Relaxed structures: R-3m NaHF2(01-12) on P2/c InTaO4(010)

3 cells of NaHF2(01-12) on 2 of InTaO4(010), with [01-1-1] along [100]; the film is strained by +2.7% and −2.9% in the plane and +0.7% along its normal. The learned potential PET-MAD placed the film on the substrate, for up to three pairs of terminations. DFT then relaxed up to 6 Å on each side of the interface, with the rest of the substrate held and the rest of the film rigid, and the same atoms of each slab alone.

The interface (42 F, 21 H, 16 In, 21 Na, 64 O and 16 Ta atoms), relaxed in r2SCAN+rVV10:
180
Lattice="4.8373 0 0 0.2394 10.3214 0 0 0 56" pbc="T T F"
O 3.59 0.309 7.582
O 1.304 2.278 7.582
O 3.709 5.47 7.582
O 1.424 7.439 7.582
In 4.924 3.875 8.119
In 5.044 9.036 8.119
Ta 2.445 1.293 8.701
Ta 2.565 6.453 8.701
O 3.54 2.853 9.22
O 1.474 4.894 9.22
O 3.66 8.014 9.22
O 1.594 10.054 9.22
O 3.467 0.305 10.368
O 1.427 2.276 10.367
O 3.587 5.466 10.368
O 1.546 7.436 10.367
Ta 2.508 3.87 10.814
Ta 2.628 9.031 10.814
In 0.03 1.29 11.62
In 0.149 6.451 11.62
O 3.743 3.086 11.995
O 1.271 4.654 11.994
O 3.863 8.247 11.995
O 1.391 9.814 11.994
O 3.685 0.511 13.349
O 1.212 2.07 13.349
O 3.805 5.671 13.349
O 1.331 7.23 13.349
In 0.09 3.87 13.69
In 0.21 9.031 13.69
Ta 2.449 1.29 14.55
Ta 2.568 6.451 14.55
O 3.526 2.906 14.962
O 1.491 4.835 14.962
O 3.645 8.067 14.962
O 1.611 9.996 14.962
O 3.466 0.326 16.142
O 1.431 2.255 16.142
O 3.585 5.486 16.142
O 1.551 7.415 16.142
Ta 2.508 3.87 16.554
Ta 2.628 9.031 16.554
In 0.03 1.29 17.414
In 0.15 6.451 17.414
O 3.745 3.091 17.755
O 1.272 4.65 17.755
O 3.865 8.252 17.755
O 1.391 9.811 17.755
O 3.685 0.511 19.13
O 1.212 2.07 19.13
O 3.805 5.671 19.13
O 1.331 7.23 19.13
In 0.09 3.87 19.471
In 0.21 9.031 19.471
Ta 2.449 1.29 20.331
Ta 2.568 6.451 20.331
O 3.526 2.906 20.743
O 1.491 4.835 20.743
O 3.645 8.067 20.743
O 1.611 9.996 20.743
O 3.466 0.326 21.924
O 1.431 2.255 21.924
O 3.585 5.486 21.924
O 1.551 7.415 21.924
Ta 2.508 3.87 22.336
Ta 2.628 9.031 22.336
In 0.03 1.29 23.195
In 0.15 6.451 23.195
O 3.745 3.091 23.536
O 1.272 4.65 23.536
O 3.865 8.252 23.536
O 1.391 9.811 23.536
O 3.68 0.497 24.897
O 1.215 2.058 24.911
O 3.789 5.672 24.881
O 1.326 7.236 24.901
In 0.09 3.873 25.247
In 0.214 9.034 25.264
Ta 2.449 1.27 26.096
Ta 2.575 6.463 26.084
O 3.53 2.878 26.486
O 1.484 4.854 26.507
O 3.639 8.06 26.513
O 1.618 9.993 26.543
O 3.645 5.443 27.617
O 3.527 0.276 27.695
O 1.421 2.273 27.7
O 1.521 7.44 27.716
Ta 2.526 3.87 28.099
Ta 2.644 9.015 28.182
In 0.043 1.282 28.896
In 4.984 6.374 28.875
O 3.694 3.009 29.267
O 1.501 4.824 29.337
O 3.753 8.03 29.319
O 1.613 10.026 29.375
F 4.373 5.742 30.928
F 4.578 1.335 31.063
Na 2.986 3.926 31.344
Na 2.695 0.265 31.625
H 0.693 1.858 31.632
H 0.647 5.631 31.611
Na 3.039 7.341 31.639
F 4.35 8.996 31.91
F 1.576 2.254 32.053
F 1.524 5.606 32.135
H 0.554 8.98 32.056
F 1.726 8.92 32.278
F 3.337 3.858 33.656
F 3.207 0.507 33.911
F 3.41 7.118 33.913
H 4.306 3.882 34.234
H 4.24 0.478 34.351
Na 1.867 2.192 34.372
Na 1.931 5.559 34.393
H 4.426 7.235 34.378
Na 2.127 9.009 34.413
F 0.447 0.473 34.827
F 0.452 3.902 34.824
F 0.615 7.334 34.872
F 2.213 2.109 36.619
F 2.293 5.55 36.619
F 2.373 8.99 36.619
Na 0.771 0.469 37.103
H 3.231 2.189 37.103
Na 0.851 3.91 37.103
H 3.31 5.629 37.103
Na 0.931 7.35 37.103
H 3.39 9.069 37.103
F 4.246 2.272 37.587
F 4.326 5.713 37.587
F 4.406 9.153 37.587
F 1.067 0.389 39.316
F 1.147 3.83 39.316
F 1.227 7.27 39.316
H 2.085 0.468 39.799
Na 4.542 2.19 39.799
H 2.165 3.909 39.799
Na 4.622 5.63 39.799
H 2.244 7.349 39.799
Na 4.702 9.071 39.799
F 3.1 0.552 40.283
F 3.18 3.993 40.283
F 3.26 7.433 40.283
F 4.838 2.109 42.013
F 4.918 5.55 42.013
F 4.998 8.99 42.013
Na 3.397 0.469 42.496
H 1.019 2.189 42.496
Na 3.476 3.91 42.496
H 1.099 5.629 42.496
Na 3.556 7.35 42.496
H 1.178 9.069 42.496
F 2.034 2.272 42.98
F 2.114 5.713 42.98
F 2.194 9.153 42.98
F 3.732 0.476 44.732
F 3.812 3.916 44.732
F 3.892 7.357 44.732
H 4.756 0.511 45.208
Na 2.382 2.229 45.247
H 4.836 3.951 45.208
Na 2.462 5.67 45.247
H 4.916 7.392 45.208
Na 2.541 9.11 45.247
F 0.938 0.546 45.694
F 1.018 3.986 45.694
F 1.098 7.427 45.694
F 2.666 2.22 47.533
F 2.745 5.661 47.533
F 2.825 9.101 47.533
Na 1.204 0.535 47.926
Na 1.284 3.975 47.926
Na 1.364 7.416 47.926
H 3.754 2.256 47.999
H 3.833 5.696 47.999
H 3.913 9.137 47.999
F 4.758 2.287 48.413
F 4.837 5.728 48.413
F 4.917 9.168 48.413

The strained slab of R-3m NaHF2(01-12) alone (42 F, 21 H and 21 Na atoms), relaxed in r2SCAN+rVV10:
84
Lattice="4.8373 0 0 0.2394 10.3214 0 0 0 30.24" pbc="T T F"
F 4.292 2.092 6.505
F 4.372 5.532 6.505
F 4.451 8.973 6.505
H 0.449 2.122 6.922
H 0.529 5.562 6.921
H 0.609 9.004 6.921
Na 2.917 0.404 7.003
Na 2.997 3.844 7.003
Na 3.077 7.285 7.003
F 1.549 2.157 7.394
F 1.629 5.598 7.394
F 1.709 9.038 7.395
F 3.192 0.392 9.226
F 3.272 3.833 9.226
F 3.352 7.273 9.226
H 4.218 0.427 9.712
Na 1.83 2.149 9.676
H 4.297 3.869 9.712
Na 1.91 5.59 9.676
H 4.378 7.308 9.711
Na 1.99 9.03 9.676
F 0.404 0.465 10.185
F 0.483 3.905 10.185
F 0.563 7.346 10.185
F 2.179 2.115 11.939
F 2.258 5.556 11.939
F 2.338 8.996 11.939
Na 0.737 0.475 12.422
H 3.196 2.195 12.422
Na 0.816 3.916 12.422
H 3.276 5.635 12.422
Na 0.896 7.356 12.422
H 3.356 9.075 12.422
F 4.212 2.278 12.906
F 4.291 5.719 12.906
F 4.371 9.159 12.906
F 1.033 0.395 14.636
F 1.112 3.836 14.636
F 1.192 7.276 14.636
H 2.05 0.474 15.119
Na 4.508 2.196 15.119
H 2.13 3.915 15.119
Na 4.588 5.636 15.119
H 2.21 7.355 15.119
Na 4.668 9.077 15.119
F 3.066 0.558 15.603
F 3.146 3.998 15.603
F 3.225 7.439 15.603
F 4.804 2.115 17.332
F 4.884 5.556 17.332
F 4.963 8.996 17.332
Na 3.362 0.475 17.815
H 0.984 2.195 17.815
Na 3.442 3.916 17.815
H 1.064 5.635 17.815
Na 3.522 7.356 17.815
H 1.144 9.075 17.815
F 2 2.278 18.3
F 2.079 5.719 18.3
F 2.159 9.159 18.3
F 3.698 0.482 20.051
F 3.778 3.922 20.051
F 3.858 7.363 20.051
H 4.721 0.517 20.528
H 4.801 3.957 20.528
H 4.881 7.398 20.528
Na 2.347 2.236 20.567
Na 2.427 5.676 20.567
Na 2.507 9.116 20.567
F 0.904 0.552 21.014
F 0.983 3.992 21.014
F 1.063 7.433 21.014
F 2.631 2.227 22.853
F 2.711 5.667 22.853
F 2.791 9.107 22.853
Na 1.17 0.541 23.245
Na 1.249 3.981 23.245
Na 1.329 7.421 23.245
H 3.719 2.262 23.319
H 3.799 5.702 23.319
H 3.879 9.143 23.319
F 4.723 2.293 23.732
F 4.803 5.734 23.732
F 4.882 9.174 23.732
